Relaxed point defects in ZnSiSb2 (I-42d)

Each is one defect in a periodic cell, named by the atoms that it adds and removes. Nearby atoms may have rearranged, and its site needn't be the most stable one. Unless it was free, the lattice is the bulk crystal's, which may come from another functional.

One Sb vacancy (Sb23Si12Zn12, charge -3), loosely relaxed in r2SCAN:
47
Lattice="3.0325 -9.0976 -5.9726 3.0325 9.0976 -5.9726 9.0976 -3.0325 5.9726" pbc="T T T"
Zn 6.01 -2.985 -9.022
Zn 6.024 3.069 -8.811
Sb 7.585 -1.427 -7.619
Sb 4.614 -4.598 -7.497
Sb 4.53 1.386 -7.488
Zn 9.042 -3.023 -6.061
Zn 3.077 -3.057 -6.027
Si 6.069 -0.095 -6
Zn 3.046 3.021 -5.992
Si 5.777 -6.34 -5.84
Zn 3.788 -8.619 -5.446
Sb 7.482 -4.629 -4.615
Sb 13.686 -4.452 -4.64
Sb 10.649 -1.525 -4.552
Sb 7.557 1.506 -4.557
Sb 4.59 4.553 -4.511
Sb 4.546 -1.536 -4.447
Si 5.372 -8.694 -3.476
Si 12.102 -3.108 -3.075
Zn 8.963 -6.114 -2.985
Si 6.105 -3.087 -3.048
Zn 9.083 -0.023 -3.04
Si 6.051 2.989 -3.027
Zn 3.027 -0.02 -2.91
Sb 7.496 -7.863 -1.67
Sb 4.683 -4.584 -1.456
Sb 10.58 -4.572 -1.532
Sb 7.566 -1.557 -1.492
Sb 10.61 1.531 -1.527
Sb 7.589 4.498 -1.536
Sb 4.516 1.583 -1.446
Sb 10.838 -10.654 -1.287
Sb 1.514 -1.502 -1.321
Si 9.155 -9.068 -0.05
Zn 6.282 -6.192 -0.066
Si 3.115 -3.037 0.012
Si 9.116 -3.044 -0.011
Zn 5.983 -0.049 0.03
Si 9.097 3.019 0.002
Sb 10.641 -7.563 1.522
Sb 7.623 -4.55 1.515
Sb 10.6 -1.52 1.513
Sb 7.575 1.498 1.489
Sb 4.317 -1.345 1.621
Si 9.171 -6.033 3.045
Si 9.086 0.011 3.013
Zn 6.124 -2.923 3.077

One Sb vacancy (Sb23Si12Zn12, charge +1), relaxed in r2SCAN:
47
Lattice="3.0325 -9.0976 -5.9726 3.0325 9.0976 -5.9726 9.0976 -3.0325 5.9726" pbc="T T T"
Zn 6.129 -3.116 -8.872
Zn 5.819 3.251 -8.764
Sb 7.614 -1.439 -7.524
Sb 4.546 1.442 -7.452
Sb 4.587 -4.64 -7.396
Zn 9.119 -3.074 -5.998
Zn 3.088 -3.013 -6.027
Si 6.111 -0.015 -5.972
Zn 3.049 3.026 -5.954
Si 5.878 -6.3 -5.756
Sb 7.47 -4.583 -4.573
Sb 4.576 -1.496 -4.489
Sb 10.637 -1.514 -4.516
Sb 7.566 1.526 -4.467
Sb 4.601 4.529 -4.468
Sb 13.629 -4.62 -4.38
Si 6.001 -9.003 -3.119
Zn 9.098 -6.013 -3.044
Si 6.098 -3.024 -3.037
Si 12.123 -3.039 -3.003
Zn 9.127 0.01 -3.004
Zn 3.105 0.062 -2.985
Si 6.07 3.013 -2.953
Sb 7.569 -7.596 -1.584
Sb 10.617 -10.545 -1.508
Sb 4.612 -4.523 -1.503
Sb 10.61 -4.524 -1.518
Sb 1.608 -1.53 -1.5
Sb 7.607 -1.535 -1.524
Sb 10.648 1.539 -1.498
Sb 7.618 4.528 -1.51
Sb 4.514 1.584 -1.41
Zn 11.913 5.832 -0.179
Si 9.079 -9.09 -0.035
Zn 6.109 -6.101 -0.01
Si 3.072 -3.051 0.02
Si 9.111 -3.021 -0.019
Zn 6.083 -0.007 -0.049
Si 9.123 3.012 -0.002
Sb 10.572 -7.517 1.415
Sb 7.607 -4.527 1.473
Sb 4.52 -1.46 1.491
Sb 10.595 -1.515 1.504
Sb 7.599 1.519 1.478
Si 9.112 -6.024 2.997
Zn 6.08 -3.01 2.972
Si 9.132 0.027 2.984

One Sb vacancy (Sb23Si12Zn12, charge -1), loosely relaxed in r2SCAN:
47
Lattice="3.0325 -9.0976 -5.9726 3.0325 9.0976 -5.9726 9.0976 -3.0325 5.9726" pbc="T T T"
Zn 6.147 -3.001 -8.911
Zn 5.878 3.198 -8.763
Sb 4.635 -4.565 -7.476
Sb 7.688 -1.491 -7.45
Sb 4.577 1.409 -7.433
Zn 3.091 -3.02 -6.055
Si 6.134 -0.069 -5.964
Si 12.093 -0.009 -5.987
Zn 9.054 -3.138 -5.938
Zn 3.091 3.03 -5.945
Si 5.74 -6.335 -5.847
Sb 7.425 -4.682 -4.562
Sb 10.628 -1.559 -4.489
Sb 4.581 -1.521 -4.475
Sb 7.591 1.518 -4.491
Sb 4.624 4.558 -4.462
Sb 13.651 -4.563 -4.448
Si 5.767 -8.868 -3.139
Zn 9.044 -6.056 -3.026
Si 6.104 -3.061 -3.038
Si 12.128 -3.046 -2.999
Zn 9.117 -0.005 -2.994
Zn 3.127 0.067 -2.985
Si 6.09 3.008 -2.972
Sb 7.566 -7.688 -1.587
Sb 10.634 -10.507 -1.526
Sb 4.625 -4.521 -1.473
Sb 10.593 -4.536 -1.521
Sb 1.623 -1.532 -1.499
Sb 7.574 -1.537 -1.5
Sb 10.675 1.526 -1.505
Sb 7.623 4.528 -1.497
Sb 4.522 1.616 -1.421
Zn 11.97 5.93 -0.197
Zn 6.17 -6.125 -0.027
Si 3.099 -3.019 0.038
Si 9.112 -3.015 -0.017
Zn 6.023 -0.009 -0.01
Si 9.14 3.02 -0.026
Sb 10.607 -7.569 1.418
Sb 7.623 -4.528 1.498
Sb 10.6 -1.499 1.506
Sb 7.608 1.533 1.458
Sb 4.444 -1.4 1.579
Si 9.15 -6.043 2.984
Zn 6.056 -2.981 2.97
Si 9.14 0.089 2.967

One Sb vacancy (Sb23Si12Zn12, charge -2, atomic moments summing to 0.5 μB), loosely relaxed in r2SCAN:
47
Lattice="3.0325 -9.0976 -5.9726 3.0325 9.0976 -5.9726 9.0976 -3.0325 5.9726" pbc="T T T"
Zn 5.966 -2.957 -9.131
Si 8.853 -0.021 -9.081
Zn 5.742 3.231 -8.786
Sb 4.511 -4.546 -7.624
Sb 7.512 -1.591 -7.487
Sb 4.477 1.369 -7.499
Si 5.853 -6.174 -6.097
Si 12.101 -0.116 -6.06
Zn 9.034 -3.134 -5.988
Si 6.02 -0.081 -5.993
Zn 4.914 -8.217 -5.181
Sb 13.654 -4.399 -4.714
Sb 7.425 -4.683 -4.571
Sb 4.478 -1.558 -4.481
Sb 10.573 -1.568 -4.513
Sb 7.529 1.484 -4.539
Sb 4.576 4.56 -4.537
Si 6.037 -3.086 -3.068
Si 12.065 -3.14 -3.086
Si 6.069 3.036 -3.054
Zn 9.001 -6.143 -3.045
Zn 9.071 -0.014 -3.01
Zn 2.957 -0.04 -2.932
Sb 7.514 -7.762 -1.599
Sb 4.532 1.581 -1.567
Sb 4.56 -4.553 -1.505
Sb 10.527 -4.576 -1.545
Sb 7.521 -1.569 -1.523
Sb 10.622 1.557 -1.549
Sb 7.599 4.495 -1.522
Sb 10.852 -10.694 -1.285
Sb 1.506 -1.279 -1.1
Zn 12.097 -6.119 -0.079
Zn 6.131 -6.148 -0.043
Si 9.051 -3.059 -0.031
Si 3.09 -2.992 0.023
Zn 5.97 -0.018 -0.025
Zn 12.101 -0.021 -0.03
Si 9.106 3.007 -0.011
Sb 10.456 -7.555 1.418
Sb 7.567 1.487 1.433
Sb 7.59 -4.57 1.51
Sb 10.55 -1.537 1.479
Sb 4.543 -1.523 1.621
Si 9.006 -0.036 2.96
Si 9.195 -5.935 3.091
Zn 6.209 -2.992 3.116

One Sb vacancy (Sb23Si12Zn12, charge -4, atomic moments summing to 0.4 μB), loosely relaxed in r2SCAN:
47
Lattice="3.0325 -9.0976 -5.9726 3.0325 9.0976 -5.9726 9.0976 -3.0325 5.9726" pbc="T T T"
Zn 6.194 -3.001 -8.835
Sb 7.725 -1.251 -7.653
Sb 4.61 -4.586 -7.435
Sb 4.619 1.447 -7.448
Zn 8.96 -2.981 -6.103
Si 6.09 -0.158 -5.989
Zn 3.092 3.006 -5.958
Zn 3.059 -3.092 -5.91
Zn 3.237 -8.973 -5.796
Si 5.964 -6.183 -5.848
Si 4.681 -7.601 -4.505
Sb 7.57 -4.58 -4.494
Sb 13.693 -4.562 -4.457
Sb 10.662 -1.56 -4.53
Sb 7.557 1.466 -4.523
Sb 4.632 4.537 -4.463
Sb 4.562 -1.547 -4.389
Zn 3.267 -6.282 -3.098
Si 6.092 -3.095 -2.953
Si 12.167 -3.05 -2.987
Zn 9.105 -0.051 -3.014
Si 6.088 2.966 -2.975
Si 12.198 2.995 -2.953
Zn 9.042 -6.107 -2.867
Zn 3.037 -0.039 -2.863
Sb 7.533 -7.878 -1.679
Sb 4.602 -4.63 -1.475
Sb 10.655 -4.552 -1.465
Sb 10.622 1.509 -1.485
Sb 7.597 4.519 -1.504
Sb 10.664 -10.641 -1.432
Sb 1.554 -1.623 -1.365
Sb 7.594 -1.566 -1.435
Sb 4.573 1.516 -1.391
Zn 6.249 -6.211 -0.103
Si 9.127 -9.055 -0.027
Si 9.133 -3.07 0.038
Si 9.116 3.029 0.018
Si 3.207 -3.06 0.069
Zn 6.004 -0.145 0.169
Sb 7.624 -4.6 1.525
Sb 10.627 -1.536 1.55
Sb 7.61 1.512 1.537
Sb 10.663 -7.681 1.579
Sb 4.253 -1.348 1.734
Zn 6.025 -2.929 2.914
Si 9.118 -0.004 3.036

One Zn vacancy (Sb24Si12Zn11, charge -2), relaxed in r2SCAN:
47
Lattice="3.0325 -9.0976 -5.9726 3.0325 9.0976 -5.9726 9.0976 -3.0325 5.9726" pbc="T T T"
Zn 6.008 -2.939 -9.073
Sb 4.561 -4.54 -7.521
Sb 7.579 -1.49 -7.498
Sb 4.547 1.484 -7.496
Si 6.007 -6.074 -5.969
Zn 3.033 -3.053 -5.971
Zn 9.108 -3.028 -5.99
Si 6.043 -0.017 -5.986
Zn 3.038 3.018 -5.969
Sb 4.48 -7.767 -4.692
Sb 13.716 -4.366 -4.674
Sb 7.542 -4.548 -4.504
Sb 10.65 -1.515 -4.478
Sb 7.54 1.511 -4.481
Sb 4.588 4.569 -4.489
Sb 4.535 -1.505 -4.439
Zn 3.108 -6.169 -3.102
Si 6.044 -9.05 -3.037
Zn 9.084 -6.063 -2.991
Si 12.15 -3.088 -3.031
Si 6.059 -3.048 -2.993
Zn 9.097 -0.006 -2.982
Si 6.059 3.035 -2.986
Zn 2.922 -0.065 -2.877
Sb 7.582 -7.624 -1.488
Sb 4.553 -4.581 -1.521
Sb 10.606 -4.521 -1.486
Sb 7.567 -1.547 -1.476
Sb 10.618 1.546 -1.495
Sb 4.515 1.551 -1.492
Sb 7.615 4.521 -1.497
Sb 10.809 -10.672 -1.302
Sb 1.363 -1.479 -1.268
Si 9.132 -9.14 -0.053
Zn 6.098 -6.058 0.018
Si 3.049 -3.027 -0.044
Si 9.088 -3.043 0.018
Zn 6.037 0.011 0.02
Si 9.139 3.062 0.028
Sb 10.584 -7.617 1.495
Sb 4.541 -1.541 1.539
Sb 10.575 -1.514 1.526
Sb 7.614 1.531 1.483
Sb 7.624 -4.557 1.557
Si 9.178 -6.061 3.028
Si 9.043 -0.008 3.012
Zn 6.172 -2.955 3.089

One Si vacancy (Sb24Si11Zn12, charge -4), relaxed in r2SCAN:
47
Lattice="3.0325 -9.0976 -5.9726 3.0325 9.0976 -5.9726 9.0976 -3.0325 5.9726" pbc="T T T"
Zn 6.094 -0.024 -11.889
Si 9.127 -0.126 -8.94
Zn 6.2 -2.918 -8.813
Zn 5.949 2.918 -8.804
Sb 4.557 -4.552 -7.438
Sb 7.472 -1.201 -7.295
Sb 4.609 1.29 -7.244
Zn 8.962 -2.957 -6.094
Zn 3.092 3.052 -6.078
Si 6.052 -6.108 -5.969
Si 12.116 -0.006 -5.968
Si 6.091 6.033 -5.97
Zn 3.077 -2.963 -5.845
Zn 9.033 2.897 -5.825
Sb 4.824 -1.419 -4.665
Sb 7.242 1.362 -4.698
Sb 7.532 -4.551 -4.486
Sb 10.561 -1.509 -4.524
Sb 4.601 -7.612 -4.401
Sb 13.598 -4.518 -4.387
Sb 4.556 4.586 -4.434
Zn 8.986 0.151 -3.162
Zn 3.139 -0.118 -3.135
Si 6.147 3.021 -3.056
Zn 9.088 -6.058 -2.989
Si 5.951 -3.062 -3.03
Si 12.117 -2.886 -2.949
Sb 7.595 -1.577 -1.603
Sb 4.551 1.556 -1.559
Sb 10.643 -10.588 -1.476
Sb 7.575 -7.623 -1.5
Sb 10.636 -4.519 -1.507
Sb 1.568 -1.533 -1.502
Sb 10.559 1.561 -1.516
Sb 7.545 4.559 -1.467
Sb 4.562 -4.606 -1.444
Zn 6.111 -0.003 -0.104
Si 9.09 -3.029 -0.039
Si 9.104 3.094 0.007
Sb 4.602 -1.523 1.436
Sb 10.612 -7.617 1.527
Sb 7.621 -4.58 1.481
Sb 10.616 -1.512 1.46
Sb 7.617 1.513 1.472
Si 9.117 -6.074 2.995
Zn 6.088 -3.049 2.99
Si 9.135 -0.004 2.974

One Si vacancy (Sb24Si11Zn12, charge -3, atomic moments summing to 0.5 μB), relaxed in r2SCAN:
47
Lattice="3.0325 -9.0976 -5.9726 3.0325 9.0976 -5.9726 9.0976 -3.0325 5.9726" pbc="T T T"
Zn 6.096 -0.02 -11.901
Zn 6.142 -2.956 -8.866
Si 9.097 -0.1 -8.939
Zn 5.989 2.96 -8.849
Sb 4.545 -4.551 -7.44
Sb 7.4 -1.244 -7.341
Sb 4.686 1.298 -7.302
Si 6.061 -6.099 -5.986
Zn 8.964 -2.948 -6.036
Si 12.127 -0.004 -5.973
Zn 3.099 3.013 -6.014
Si 6.091 6.036 -5.969
Zn 3.082 -2.962 -5.837
Zn 9.05 2.906 -5.824
Sb 4.838 -1.414 -4.682
Sb 7.257 1.405 -4.667
Sb 7.524 -4.543 -4.484
Sb 10.583 -1.492 -4.504
Sb 4.597 -7.593 -4.43
Sb 13.598 -4.532 -4.427
Sb 4.572 4.572 -4.442
Zn 3.145 -0.135 -3.131
Zn 8.99 0.144 -3.136
Zn 9.088 -6.058 -2.988
Si 5.951 -3.052 -3.026
Si 6.142 3.037 -3.025
Si 12.143 3.028 -2.965
Si 12.135 -2.936 -2.95
Sb 7.588 -1.576 -1.593
Sb 4.551 1.55 -1.562
Sb 10.645 -10.591 -1.485
Sb 7.571 -7.62 -1.499
Sb 10.63 -4.527 -1.499
Sb 1.57 -1.535 -1.498
Sb 10.578 1.535 -1.507
Sb 7.554 4.583 -1.466
Sb 4.572 -4.596 -1.441
Zn 6.093 -0.007 -0.092
Si 9.087 -3.032 -0.034
Si 9.09 3.071 0.009
Sb 10.598 -7.597 1.521
Sb 7.619 -4.576 1.484
Sb 4.58 -1.517 1.452
Sb 10.609 -1.535 1.479
Sb 7.601 1.507 1.475
Zn 6.089 -3.036 2.982
Si 9.13 0.002 2.975

One interstitial Sb atom (Sb25Si12Zn12, charge +1), loosely relaxed in r2SCAN:
49
Lattice="3.0325 -9.0976 -5.9726 3.0325 9.0976 -5.9726 9.0976 -3.0325 5.9726" pbc="T T T"
Sb 6.96 0.57 -9.494
Zn 6.241 -2.85 -9.116
Zn 5.909 3.146 -8.759
Si 9.247 -0.251 -8.724
Sb 4.646 -4.34 -7.733
Sb 4.5 1.45 -7.303
Sb 7.683 -1.716 -7.219
Si 6.201 -5.83 -6.256
Zn 3.091 -3.035 -6.03
Si 6.126 -0.061 -5.916
Si 12.186 -0.028 -5.889
Zn 3.001 3.099 -5.901
Zn 9.226 -3.203 -5.749
Sb 3.92 -6.59 -5.412
Sb 13.607 -4.526 -4.566
Sb 4.579 -1.538 -4.46
Sb 7.611 1.507 -4.474
Sb 4.645 4.576 -4.517
Sb 7.565 -4.655 -4.39
Sb 10.688 -1.522 -4.398
Si 6.089 -3.054 -3.008
Si 12.165 -3.051 -2.961
Zn 3.054 0.015 -3.021
Zn 9.113 0 -2.964
Si 6.118 3.045 -3.032
Zn 9.13 -6.17 -2.94
Sb 10.587 -10.529 -1.604
Sb 4.583 1.559 -1.564
Sb 4.623 -4.546 -1.478
Sb 10.611 -4.546 -1.498
Sb 7.585 -1.553 -1.506
Sb 1.583 -1.534 -1.514
Sb 10.631 1.55 -1.494
Sb 7.604 4.534 -1.507
Sb 7.649 -7.674 -1.413
Zn 6.078 0.031 -0.054
Si 9.085 3.019 -0.051
Zn 6.126 -6.098 0.017
Si 3.1 -3.038 -0.039
Si 9.109 -3.029 -0.025
Sb 7.602 1.518 1.446
Sb 10.597 -7.501 1.532
Sb 7.625 -4.529 1.482
Sb 4.572 -1.498 1.452
Sb 10.597 -1.515 1.485
Zn 6.05 -3.054 2.917
Si 9.139 0.068 2.916
Si 9.077 -6.012 3.002
Zn 9.051 -3.074 5.81

One interstitial Sb atom (Sb25Si12Zn12, charge +3), relaxed in r2SCAN:
49
Lattice="3.0325 -9.0976 -5.9726 3.0325 9.0976 -5.9726 9.0976 -3.0325 5.9726" pbc="T T T"
Zn 6.153 -2.886 -8.817
Sb 4.659 1.399 -7.577
Sb 4.434 -4.616 -7.356
Sb 7.682 -1.441 -7.394
Zn 3.159 2.797 -6.087
Si 6.073 -6.077 -5.963
Si 6.089 -0.013 -5.957
Si 12.069 -0.021 -5.975
Zn 9.115 -3.066 -5.924
Sb 4.564 -7.588 -4.502
Sb 7.539 -4.545 -4.48
Sb 13.57 -4.484 -4.542
Sb 4.575 -1.516 -4.498
Sb 10.62 -1.533 -4.453
Sb 7.584 1.522 -4.487
Sb 4.722 4.501 -4.537
Zn 3.058 -6.031 -3.055
Si 6.071 -9.09 -3.034
Zn 9.035 -6.061 -2.981
Si 12.084 -3.053 -2.968
Si 6.038 -3.044 -3.012
Zn 9.046 -0.064 -2.987
Zn 3.093 -0.029 -2.982
Si 6.078 2.949 -2.956
Sb 1.49 -1.536 -1.561
Sb 10.585 1.555 -1.581
Sb 7.513 4.572 -1.555
Sb 7.556 -7.625 -1.506
Sb 4.534 -4.539 -1.522
Sb 10.556 -4.537 -1.509
Sb 7.52 -1.546 -1.509
Sb 4.52 1.532 -1.483
Sb 10.479 -10.688 -1.449
Si 9.018 -3.059 -0.068
Si 3.043 -2.975 -0.105
Zn 0.041 0.016 -0.052
Si 8.997 3.073 -0.081
Zn 6.052 -6.066 -0.041
Zn 12.044 -5.977 0.047
Zn 6.034 -0.022 -0.025
Sb 10.574 -7.619 1.45
Sb 7.571 -4.568 1.463
Sb 10.506 -1.636 1.535
Sb 4.497 -1.519 1.464
Sb 7.517 1.521 1.484
Sb 10.9 1.483 1.504
Si 9.117 -6.068 2.902
Zn 6.023 -3.054 2.905
Si 8.955 -0.086 3.048

One interstitial Sb atom (Sb25Si12Zn12, charge -1), loosely relaxed in r2SCAN:
49
Lattice="3.0325 -9.0976 -5.9726 3.0325 9.0976 -5.9726 9.0976 -3.0325 5.9726" pbc="T T T"
Zn 5.973 -2.747 -9.213
Si 9.116 -0.219 -8.877
Sb 4.55 1.549 -7.522
Sb 7.49 -1.624 -7.415
Sb 4.058 -5.08 -6.268
Zn 9.13 -3.083 -5.98
Si 6.067 0.052 -6.022
Zn 3.143 -2.752 -5.738
Si 6.264 -6.128 -5.628
Sb 13.545 -4.33 -4.699
Sb 4.643 4.687 -4.631
Sb 10.621 -1.47 -4.523
Sb 7.552 1.56 -4.518
Sb 4.691 -7.723 -4.338
Sb 7.766 -4.549 -4.312
Sb 4.651 -1.28 -4.325
Zn 3.059 -6.064 -3.093
Si 6.129 -2.999 -3.07
Si 12.115 -2.986 -3.053
Si 6.014 3.088 -3.096
Zn 9.069 0.028 -3.028
Zn 2.855 0.161 -3.024
Si 12.023 3.048 -2.982
Zn 9.165 -6.21 -2.884
Sb 2.04 3.994 -2.811
Sb 10.68 -10.515 -1.643
Sb 10.774 -4.657 -1.568
Sb 4.616 -4.524 -1.63
Sb 1.518 -1.551 -1.566
Sb 4.439 1.642 -1.58
Sb 7.571 4.589 -1.636
Sb 7.569 -7.715 -1.475
Sb 7.608 -1.58 -1.537
Sb 10.533 1.577 -1.484
Si 9.107 -3.224 -0.221
Si 3.15 -3.01 -0.17
Zn 5.96 0.011 -0.237
Zn 6.063 -6.079 -0.064
Zn 0.116 0.135 -0.13
Si 9.003 3.113 -0.085
Si 9.165 -9.103 -0.02
Zn 12.13 0.06 -0.028
Sb 10.478 -1.613 1.199
Sb 7.396 1.576 1.25
Sb 7.589 -4.563 1.408
Sb 4.57 -1.505 1.4
Sb 10.535 -7.494 1.531
Si 8.917 -0.034 2.485
Zn 6.119 -2.978 2.884

One interstitial Sb atom (Sb25Si12Zn12, charge -3), loosely relaxed in r2SCAN:
49
Lattice="3.0325 -9.0976 -5.9726 3.0325 9.0976 -5.9726 9.0976 -3.0325 5.9726" pbc="T T T"
Si 9.07 -0.321 -8.838
Zn 4.767 -2.432 -8.28
Sb 4.576 1.54 -7.56
Sb 7.304 -1.74 -7.485
Sb 4.103 -5.234 -6.319
Zn 9.057 -3.069 -6.022
Zn 3.563 -2.742 -5.98
Si 6.098 0.046 -6.031
Zn 3.121 3.096 -5.999
Si 6.323 -6.187 -5.585
Sb 13.55 -4.341 -4.679
Sb 4.61 4.756 -4.553
Sb 10.517 -1.428 -4.529
Sb 7.591 1.589 -4.549
Sb 4.719 -7.781 -4.33
Sb 7.826 -4.586 -4.272
Sb 4.709 -1.247 -4.287
Si 6.013 3.099 -3.165
Zn 3.084 -6.052 -3.135
Si 6.196 -2.982 -3.051
Si 12.085 -2.957 -3.103
Zn 2.821 0.14 -3.043
Zn 9.04 0.081 -2.997
Si 12.079 3.01 -3.026
Zn 9.308 -6.245 -2.869
Sb 2.054 4.134 -2.906
Sb 7.548 4.597 -1.655
Sb 10.715 -10.555 -1.636
Sb 4.679 -4.541 -1.649
Sb 1.559 -1.601 -1.571
Sb 4.392 1.696 -1.643
Sb 7.628 -7.775 -1.517
Sb 10.893 -4.654 -1.518
Sb 7.565 -1.491 -1.471
Sb 10.579 1.588 -1.486
Si 9.087 -3.212 -0.293
Zn 5.859 0.092 -0.271
Si 3.184 -3.073 -0.166
Zn 6.155 -6.102 -0.101
Zn 0.142 0.068 -0.128
Si 9.028 3.142 -0.113
Si 9.178 -9.152 0.009
Sb 10.51 -1.64 1.14
Sb 7.447 1.544 1.204
Sb 10.618 -7.465 1.42
Sb 7.63 -4.56 1.404
Sb 4.566 -1.496 1.374
Si 8.972 -0.068 2.457
Zn 6.118 -2.98 2.864

One interstitial Sb atom (Sb25Si12Zn12, charge +2, atomic moments summing to 0.5 μB), relaxed in r2SCAN:
49
Lattice="3.0325 -9.0976 -5.9726 3.0325 9.0976 -5.9726 9.0976 -3.0325 5.9726" pbc="T T T"
Zn 6.242 -2.945 -8.892
Sb 4.622 1.423 -7.534
Sb 4.396 -4.621 -7.371
Sb 7.665 -1.45 -7.403
Si 6.068 -6.076 -5.993
Zn 9.124 -3.072 -5.956
Si 6.088 -0.007 -5.963
Si 12.074 -0.046 -5.958
Zn 3.184 2.917 -6.029
Sb 4.575 -7.592 -4.502
Sb 7.547 -4.548 -4.509
Sb 13.558 -4.503 -4.526
Sb 4.567 -1.51 -4.502
Sb 7.614 1.493 -4.489
Sb 4.778 4.533 -4.533
Sb 10.609 -1.551 -4.443
Si 6.079 -9.1 -3.03
Zn 3.057 -6.056 -3.035
Zn 9.01 -6.059 -2.973
Si 12.088 -3.054 -2.961
Si 6.056 -3.044 -3.041
Zn 9.056 -0.076 -2.974
Zn 3.053 -0.015 -3.003
Si 6.128 2.957 -2.995
Sb 4.573 -4.542 -1.55
Sb 10.585 1.543 -1.563
Sb 7.528 4.561 -1.579
Sb 7.564 -7.643 -1.49
Sb 10.544 -4.53 -1.505
Sb 1.528 -1.556 -1.536
Sb 7.503 -1.539 -1.505
Sb 4.517 1.559 -1.544
Sb 10.487 -10.725 -1.413
Si 3.128 -2.987 -0.101
Si 9.013 -3.043 -0.06
Zn 5.987 0.016 -0.06
Si 8.96 3.054 -0.07
Zn 6.062 -6.07 -0.035
Zn 0.058 -0.025 -0.027
Zn 12.031 -5.983 0.052
Sb 10.569 -7.628 1.472
Sb 7.586 -4.57 1.471
Sb 10.488 -1.59 1.522
Sb 4.54 -1.492 1.46
Sb 7.445 1.52 1.481
Sb 10.777 1.522 1.551
Si 9.117 -6.071 2.932
Zn 6.035 -3.052 2.909
Si 8.888 -0.088 3.037

One interstitial Sb atom (Sb25Si12Zn12, charge -2, atomic moments summing to 0.4 μB), loosely relaxed in r2SCAN:
49
Lattice="3.0325 -9.0976 -5.9726 3.0325 9.0976 -5.9726 9.0976 -3.0325 5.9726" pbc="T T T"
Si 9.075 -0.297 -8.875
Zn 4.931 -2.55 -8.32
Sb 7.351 -1.69 -7.455
Sb 4.563 1.573 -7.549
Sb 4.086 -5.201 -6.32
Zn 9.086 -3.061 -6.025
Zn 3.476 -2.723 -6.028
Si 6.099 0.082 -6.026
Zn 3.101 3.135 -5.981
Si 6.31 -6.188 -5.625
Sb 13.531 -4.351 -4.608
Sb 10.546 -1.406 -4.56
Sb 7.588 1.601 -4.536
Sb 4.628 4.766 -4.533
Sb 4.703 -7.755 -4.332
Sb 7.792 -4.566 -4.322
Sb 4.685 -1.265 -4.339
Zn 3.067 -6.031 -3.141
Si 6.163 -2.994 -3.077
Si 12.062 -2.906 -3.101
Si 6.021 3.097 -3.137
Zn 2.855 0.128 -3.036
Zn 9.063 0.085 -3.012
Si 12.069 3.023 -3.012
Zn 9.217 -6.235 -2.911
Sb 2.088 4.04 -2.915
Sb 4.651 -4.532 -1.65
Sb 10.707 -10.565 -1.612
Sb 10.82 -4.639 -1.596
Sb 1.547 -1.582 -1.561
Sb 4.453 1.636 -1.618
Sb 7.568 4.582 -1.633
Sb 7.594 -7.761 -1.523
Sb 7.62 -1.559 -1.53
Sb 10.568 1.597 -1.473
Zn 5.958 0.024 -0.255
Si 9.112 -3.234 -0.243
Si 3.171 -3.059 -0.162
Zn 6.13 -6.089 -0.105
Zn 0.126 0.049 -0.084
Si 9.021 3.131 -0.073
Si 9.184 -9.111 -0.02
Sb 10.519 -1.637 1.16
Sb 7.451 1.529 1.24
Sb 10.608 -7.433 1.418
Sb 7.612 -4.566 1.411
Sb 4.578 -1.509 1.375
Si 8.965 -0.092 2.491
Zn 6.118 -2.982 2.883

One interstitial Zn atom (Sb24Si12Zn13, charge +2), loosely relaxed in r2SCAN:
49
Lattice="3.0325 -9.0976 -5.9726 3.0325 9.0976 -5.9726 9.0976 -3.0325 5.9726" pbc="T T T"
Zn 6.144 -3.025 -8.957
Sb 7.542 -1.442 -7.453
Sb 4.516 1.521 -7.46
Sb 4.539 -4.581 -7.435
Si 6.078 -6.079 -5.962
Zn 9.04 -3.008 -5.965
Si 6.032 0.041 -5.954
Si 12.108 -0.002 -5.95
Sb 4.566 -7.574 -4.454
Sb 7.58 -4.572 -4.476
Sb 13.618 -4.53 -4.534
Sb 4.604 -1.541 -4.48
Sb 10.639 -1.546 -4.477
Sb 7.587 1.507 -4.479
Sb 4.656 4.554 -4.504
Si 6.062 -9.097 -2.996
Zn 9.099 -6.087 -2.968
Zn 3.033 -6.047 -2.974
Si 6.09 -3.06 -2.995
Si 12.115 -3.052 -2.97
Zn 9.081 -0.067 -2.989
Zn 3.108 -0.034 -2.973
Si 6.081 3.005 -2.995
Sb 7.507 4.607 -1.554
Sb 7.58 -7.618 -1.485
Sb 4.564 -4.533 -1.498
Sb 10.599 -4.536 -1.49
Sb 7.567 -1.553 -1.486
Sb 1.537 -1.532 -1.504
Sb 4.564 1.542 -1.483
Sb 10.556 1.6 -1.541
Sb 10.563 -10.625 -1.438
Si 9.028 3.125 -0.087
Zn 6.073 -6.061 -0.002
Zn 12.101 -6.02 0.025
Si 3.078 -3 -0.045
Si 9.077 -3.048 -0.017
Zn 0.069 0.017 -0.013
Zn 6.075 -0.002 -0.012
Zn 12.107 0.002 0.011
Sb 10.604 -7.599 1.49
Sb 7.612 -4.563 1.499
Sb 10.578 -1.581 1.546
Sb 4.535 -1.504 1.5
Sb 7.63 1.519 1.48
Zn 10.672 1.533 1.498
Si 9.142 -6.054 2.963
Zn 6.085 -3.022 2.953
Si 9.078 -0.062 3.042
